Relaxed crystal structures

Sc2Zr3N6 (C2/m), relaxed in r2SCAN:
{"group": "C2/m", "cell": {"a": 5.613, "b": 9.674, "c": 5.529, "beta": 109.78}, "sites": [["Zr", "2a", 0, 0, 0], ["Zr", "4g", 0, 0.3374, 0], ["Sc", "4h", 0, 0.17, 0.5], ["N", "4i", 0.2347, 0, 0.77], ["N", "8j", 0.2321, 0.179, 0.2357]]}

KZr2N3 (I4/mmm), relaxed in r2SCAN:
{"group": "I4/mmm", "cell": {"a": 4.132, "c": 11.08}, "sites": [["K", "2a", 0, 0, 0], ["Zr", "4e", 0, 0, 0.3185], ["N", "4d", 0, 0.5, 0.25], ["N", "2b", 0, 0, 0.5]]}

NaZr2N3 (I4/mmm), relaxed in r2SCAN:
{"group": "I4/mmm", "cell": {"a": 4.047, "c": 11.248}, "sites": [["Na", "2a", 0, 0, 0], ["Zr", "4e", 0, 0, 0.3205], ["N", "4d", 0, 0.5, 0.25], ["N", "2b", 0, 0, 0.5]]}

LiZr2N3 (P-3m1), relaxed in r2SCAN:
{"group": "P-3m1", "cell": {"a": 3.255, "c": 7.765}, "sites": [["Li", "1a", 0, 0, 0], ["Zr", "2d", "1/3", "2/3", 0.315], ["N", "1b", 0, 0, 0.5], ["N", "2d", "1/3", "2/3", 0.8117]]}

SrZr4N6 (P2/m), relaxed in r2SCANh:
{"group": "P2/m", "cell": {"a": 5.636, "b": 3.298, "c": 8.71, "beta": 88.24}, "sites": [["Sr", "1a", 0, 0, 0], ["Zr", "2m", 0.3434, 0, 0.3259], ["Zr", "2n", 0.8345, 0.5, 0.3446], ["N", "1c", 0, 0, 0.5], ["N", "1h", 0.5, 0.5, 0.5], ["N", "2m", 0.6858, 0, 0.2309], ["N", "2n", 0.1706, 0.5, 0.2181]]}

CsZr2N3 (I4/mmm), relaxed in r2SCAN:
{"group": "I4/mmm", "cell": {"a": 4.251, "c": 10.98}, "sites": [["Cs", "2a", 0, 0, 0], ["Zr", "4e", 0, 0, 0.3163], ["N", "4d", 0, 0.5, 0.25], ["N", "2b", 0, 0, 0.5]]}

RbZr2N3 (P-3m1), relaxed in r2SCANh:
{"group": "P-3m1", "cell": {"a": 3.304, "c": 9.372}, "sites": [["Rb", "1a", 0, 0, 0], ["Zr", "2d", "1/3", "2/3", 0.3479], ["N", "1b", 0, 0, 0.5], ["N", "2d", "1/3", "2/3", 0.7544]]}

RbZr2N3 (P-3m1), relaxed in r2SCAN:
{"group": "P-3m1", "cell": {"a": 3.31, "c": 9.388}, "sites": [["Rb", "1a", 0, 0, 0], ["Zr", "2d", "1/3", "2/3", 0.3479], ["N", "1b", 0, 0, 0.5], ["N", "2d", "1/3", "2/3", 0.7547]]}
